Relaxed crystal structures

K2WO3 (Immm), relaxed in r2SCAN+rVV10:
{"group": "Immm", "cell": {"a": 3.444, "b": 3.931, "c": 13.82}, "sites": [["K", "4i", 0, 0, 0.3361], ["W", "2a", 0, 0, 0], ["O", "2d", 0.5, 0, 0.5], ["O", "4i", 0, 0, 0.1342]]}

K2ReO3 (Immm), relaxed in r2SCAN+rVV10:
{"group": "Immm", "cell": {"a": 4.204, "b": 3.845, "c": 12.924}, "sites": [["K", "4i", 0, 0, 0.3493], ["Re", "2a", 0, 0, 0], ["O", "2d", 0.5, 0, 0.5], ["O", "4i", 0, 0, 0.1402]]}

K2OsO3 (Immm), relaxed in r2SCAN+rVV10:
{"group": "Immm", "cell": {"a": 4.119, "b": 3.773, "c": 13.142}, "sites": [["K", "4i", 0, 0, 0.3449], ["Os", "2a", 0, 0, 0], ["O", "2d", 0.5, 0, 0.5], ["O", "4i", 0, 0, 0.1411]]}

Hf3OTe2 (Immm), no spin, relaxed in r2SCAN+rVV10:
{"group": "Immm", "cell": {"a": 3.567, "b": 4.176, "c": 17.358}, "sites": [["Hf", "4i", 0, 0, 0.4144], ["Hf", "2a", 0, 0, 0], ["O", "2d", 0.5, 0, 0.5], ["Te", "4i", 0, 0, 0.1678]]}

Ba2ThSb2O (Immm), relaxed in r2SCAN+rVV10:
{"group": "Immm", "cell": {"a": 4.777, "b": 4.626, "c": 18.216}, "sites": [["Ba", "4i", 0, 0, 0.1714], ["O", "2a", 0, 0, 0], ["Th", "2d", 0.5, 0, 0.5], ["Sb", "4i", 0, 0, 0.3737]]}

K2HfO3 (Immm), relaxed in r2SCAN+rVV10:
{"group": "Immm", "cell": {"a": 3.159, "b": 4.136, "c": 13.545}, "sites": [["K", "4i", 0, 0, 0.1797], ["O", "2a", 0, 0, 0], ["Hf", "2d", 0.5, 0, 0.5], ["O", "4i", 0, 0, 0.3921]]}

Cs2WO3 (Immm), relaxed in r2SCAN+rVV10:
{"group": "Immm", "cell": {"a": 4.479, "b": 3.909, "c": 14.899}, "sites": [["Cs", "4i", 0, 0, 0.3393], ["W", "2a", 0, 0, 0], ["O", "2d", 0.5, 0, 0.5], ["O", "4i", 0, 0, 0.124]]}

Rb2ThO3 (Immm), relaxed in r2SCAN+rVV10:
{"group": "Immm", "cell": {"a": 3.556, "b": 4.564, "c": 14.511}, "sites": [["Rb", "4i", 0, 0, 0.182], ["O", "2a", 0, 0, 0], ["Th", "2d", 0.5, 0, 0.5], ["O", "4i", 0, 0, 0.389]]}

K2ReO3 (Immm), relaxed in PBEsol:
{"group": "Immm", "cell": {"a": 4.301, "b": 3.832, "c": 12.874}, "sites": [["K", "4i", 0, 0, 0.3515], ["Re", "2a", 0, 0, 0], ["O", "2d", 0.5, 0, 0.5], ["O", "4i", 0, 0, 0.1405]]}
